Relaxed structures from a DFT study of Al at the Σ3 (110) twist grain boundary in bcc Mo

They can include metastable forms and reference structures, such as a clean host or a free molecule. Learned potentials proposed many of the starting structures, and made any amorphous part.

A bicrystal and its third vector (Mo156), relaxed in r2SCAN:
156
Lattice="7.7178 5.4573 -0.0116 -7.7178 5.4573 0.0055 -1.3263 -1.0463 29.1127" pbc="T T T"
Mo -3.862 4.101 0.022
Mo 3.856 4.101 0.011
Mo -3.862 6.829 0.016
Mo 3.856 6.829 0.011
Mo -1.281 2.28 0.085
Mo 1.273 3.157 0.079
Mo -1.281 5.009 0.085
Mo 6.437 5.009 0.073
Mo -6.444 5.886 0.084
Mo 1.273 5.886 0.079
Mo -1.281 7.738 0.079
Mo 1.273 8.614 0.079
Mo -0.007 1.355 2.285
Mo 2.567 2.269 2.273
Mo -2.58 3.176 2.284
Mo -0.007 4.084 2.285
Mo -5.151 4.998 2.284
Mo 2.567 4.998 2.273
Mo -2.58 5.904 2.278
Mo 5.138 5.904 2.272
Mo -0.007 6.813 2.285
Mo 2.567 7.726 2.273
Mo -2.58 8.633 2.278
Mo -0.007 9.541 2.285
Mo -1.3 2.27 4.512
Mo 1.277 3.174 4.499
Mo -3.869 4.086 4.507
Mo 3.848 4.086 4.495
Mo -1.3 4.998 4.512
Mo 6.418 4.998 4.5
Mo -6.441 5.902 4.505
Mo 1.277 5.902 4.499
Mo -3.869 6.814 4.5
Mo 3.848 6.814 4.495
Mo -1.3 7.727 4.506
Mo 1.277 8.631 4.499
Mo -0.015 1.357 6.729
Mo 2.561 2.267 6.729
Mo -2.591 3.175 6.74
Mo -0.015 4.085 6.729
Mo -5.157 4.996 6.741
Mo 2.561 4.996 6.729
Mo -2.591 5.903 6.733
Mo 5.127 5.903 6.728
Mo -0.015 6.814 6.729
Mo 2.561 7.725 6.729
Mo -2.591 8.632 6.733
Mo -0.015 9.543 6.729
Mo -1.306 2.269 8.97
Mo 1.27 3.173 8.957
Mo -3.878 4.085 8.974
Mo 3.839 4.085 8.962
Mo -1.306 4.997 8.97
Mo 6.411 4.997 8.958
Mo -6.448 5.901 8.963
Mo 1.27 5.901 8.957
Mo -3.878 6.814 8.968
Mo 3.839 6.814 8.962
Mo -1.306 7.726 8.964
Mo 1.27 8.63 8.957
Mo -0.023 1.358 11.173
Mo 2.55 2.266 11.185
Mo -2.597 3.173 11.196
Mo -0.023 4.087 11.173
Mo -5.168 4.995 11.197
Mo 2.55 4.995 11.185
Mo -2.597 5.902 11.19
Mo 5.121 5.902 11.184
Mo -0.023 6.815 11.173
Mo 2.55 7.724 11.185
Mo -2.597 8.63 11.19
Mo -0.023 9.544 11.173
Mo -1.303 2.285 13.39
Mo 1.251 3.162 13.384
Mo 3.832 4.07 13.447
Mo -1.303 5.014 13.384
Mo 6.415 5.014 13.378
Mo -6.467 5.891 13.39
Mo 1.251 5.891 13.384
Mo 3.832 6.799 13.447
Mo -1.303 7.742 13.384
Mo 1.251 8.619 13.384
Mo -3.886 4.07 13.458
Mo -3.886 6.799 13.452
Mo -0.035 1.299 15.681
Mo 2.545 3.086 15.749
Mo -0.035 4.028 15.681
Mo -2.617 4.928 15.747
Mo 5.101 4.928 15.742
Mo 2.545 5.815 15.749
Mo -0.035 6.757 15.681
Mo -2.617 7.657 15.747
Mo -0.035 9.485 15.681
Mo -2.617 2.199 15.753
Mo -5.173 3.086 15.761
Mo -5.173 5.815 15.754
Mo 1.242 2.193 17.943
Mo -6.476 4.922 17.949
Mo 1.242 4.922 17.943
Mo -1.328 5.827 17.949
Mo 1.242 7.65 17.943
Mo -1.328 8.556 17.949
Mo -1.328 0.37 17.955
Mo -1.328 3.099 17.955
Mo -3.901 4.009 17.965
Mo 3.817 4.009 17.953
Mo -3.901 6.737 17.959
Mo 3.817 6.737 17.953
Mo -0.05 1.281 20.162
Mo -2.617 2.193 20.18
Mo -5.194 3.097 20.179
Mo 2.524 3.097 20.167
Mo -0.05 4.01 20.162
Mo -2.617 4.922 20.174
Mo 5.1 4.922 20.168
Mo -5.194 5.826 20.172
Mo 2.524 5.826 20.167
Mo -0.05 6.738 20.162
Mo -2.617 7.65 20.174
Mo -0.05 9.467 20.162
Mo -1.338 0.37 22.418
Mo -3.912 1.282 22.413
Mo 1.229 2.187 22.399
Mo -1.338 3.098 22.418
Mo -3.912 4.011 22.413
Mo 3.806 4.011 22.401
Mo -6.489 4.915 22.405
Mo 1.229 4.915 22.399
Mo -1.338 5.827 22.411
Mo -3.912 6.739 22.406
Mo 1.229 7.644 22.399
Mo -1.338 8.556 22.411
Mo -0.06 1.281 24.625
Mo -2.63 2.187 24.636
Mo -5.206 3.099 24.626
Mo 2.512 3.099 24.615
Mo -7.778 4.01 24.636
Mo -0.06 4.01 24.625
Mo -2.63 4.915 24.63
Mo 5.088 4.915 24.625
Mo -5.206 5.828 24.62
Mo 2.512 5.828 24.615
Mo -0.06 6.738 24.625
Mo -2.63 7.644 24.63
Mo -3.933 1.293 26.831
Mo 1.228 2.18 26.826
Mo -3.933 4.022 26.831
Mo 3.785 4.022 26.819
Mo -6.49 4.909 26.832
Mo 1.228 4.909 26.826
Mo -3.933 6.75 26.825
Mo 1.228 7.637 26.826
Mo -1.353 0.351 26.899
Mo -1.353 3.08 26.899
Mo -1.353 5.809 26.893
Mo -1.353 8.537 26.893

A bicrystal and its third vector (Mo78), relaxed in r2SCAN:
78
Lattice="7.7178 0 -0.0036 0 5.4573 0.0018 -1.3075 -1.0202 29.1038" pbc="T T T"
Mo 3.857 1.379 0.009
Mo 3.857 4.107 0.009
Mo 1.272 0.443 0.078
Mo 6.439 2.295 0.074
Mo 1.272 3.172 0.078
Mo 6.439 5.023 0.074
Mo 5.141 0.459 2.27
Mo -0.003 1.368 2.284
Mo 2.57 2.281 2.27
Mo 5.141 3.188 2.27
Mo -0.003 4.096 2.284
Mo 2.57 5.009 2.27
Mo 1.283 0.457 4.498
Mo 3.854 1.369 4.492
Mo 6.425 2.282 4.499
Mo 1.283 3.186 4.498
Mo 3.854 4.097 4.492
Mo 6.425 5.011 4.499
Mo 5.135 0.459 6.726
Mo -0.006 1.369 6.727
Mo 2.57 2.279 6.728
Mo 5.135 3.187 6.726
Mo -0.006 4.097 6.727
Mo 2.57 5.008 6.728
Mo 1.281 0.456 8.955
Mo 3.851 1.369 8.962
Mo 6.423 2.28 8.956
Mo 1.281 3.184 8.955
Mo 3.851 4.097 8.962
Mo 6.423 5.009 8.956
Mo 5.135 0.457 11.184
Mo -0.009 1.37 11.171
Mo 2.564 2.279 11.184
Mo 5.135 3.186 11.184
Mo -0.009 4.099 11.171
Mo 2.564 5.007 11.184
Mo 6.433 -0.434 13.376
Mo 1.267 0.443 13.38
Mo 3.849 1.359 13.445
Mo 6.433 2.294 13.376
Mo 1.267 3.172 13.38
Mo 3.849 4.087 13.445
Mo 5.122 -0.487 15.74
Mo 2.567 0.402 15.743
Mo -0.014 1.333 15.676
Mo 5.122 2.241 15.74
Mo 2.567 3.13 15.743
Mo -0.014 4.062 15.676
Mo 1.266 -0.497 17.938
Mo 6.414 0.409 17.938
Mo 3.841 1.321 17.949
Mo 1.266 2.232 17.938
Mo 6.414 3.138 17.938
Mo 3.841 4.049 17.949
Mo 5.127 -0.497 20.163
Mo 2.55 0.407 20.162
Mo -0.023 1.32 20.156
Mo 5.127 2.232 20.163
Mo 2.55 3.136 20.162
Mo -0.023 4.048 20.156
Mo 1.258 -0.505 22.394
Mo 6.408 0.407 22.401
Mo 3.834 1.32 22.396
Mo 1.258 2.224 22.394
Mo 6.408 3.136 22.401
Mo 3.834 4.049 22.396
Mo 5.119 -0.505 24.62
Mo 2.543 0.406 24.609
Mo -0.03 1.318 24.62
Mo 5.119 2.224 24.62
Mo 2.543 3.135 24.609
Mo -0.03 4.046 24.62
Mo 1.262 -0.514 26.817
Mo 3.817 1.325 26.814
Mo 1.262 2.214 26.817
Mo 3.817 4.054 26.814
Mo 6.398 0.394 26.882
Mo 6.398 3.122 26.882

A bicrystal and its third vector (Mo39), relaxed in r2SCAN:
39
Lattice="7.7178 0 -0.0065 0 2.7287 0.0008 -1.3183 -1.0213 29.1048" pbc="T T T"
Mo 3.857 1.378 0.009
Mo 1.273 0.441 0.079
Mo 6.44 2.293 0.074
Mo 5.14 0.457 2.271
Mo -0.005 1.366 2.286
Mo 2.569 2.28 2.272
Mo 1.28 0.457 4.499
Mo 3.851 1.368 4.492
Mo 6.421 2.28 4.5
Mo 5.13 0.458 6.727
Mo -0.011 1.368 6.727
Mo 2.565 2.279 6.727
Mo 1.275 0.456 8.954
Mo 3.844 1.368 8.962
Mo 6.415 2.28 8.956
Mo 5.127 0.456 11.183
Mo -0.017 1.371 11.168
Mo 2.556 2.28 11.183
Mo 6.422 -0.433 13.376
Mo 1.256 0.444 13.38
Mo 3.838 1.359 13.445
Mo 5.109 -0.489 15.74
Mo 2.554 0.399 15.745
Mo -0.027 1.333 15.676
Mo 1.251 -0.498 17.939
Mo 6.399 0.407 17.94
Mo 3.827 1.318 17.951
Mo 5.112 -0.499 20.164
Mo 2.534 0.406 20.162
Mo -0.039 1.318 20.157
Mo 1.241 -0.506 22.394
Mo 6.392 0.406 22.402
Mo 3.818 1.318 22.396
Mo 5.102 -0.507 24.619
Mo 2.526 0.405 24.607
Mo -0.047 1.317 24.619
Mo 1.244 -0.515 26.818
Mo 3.799 1.325 26.813
Mo 6.38 0.391 26.882
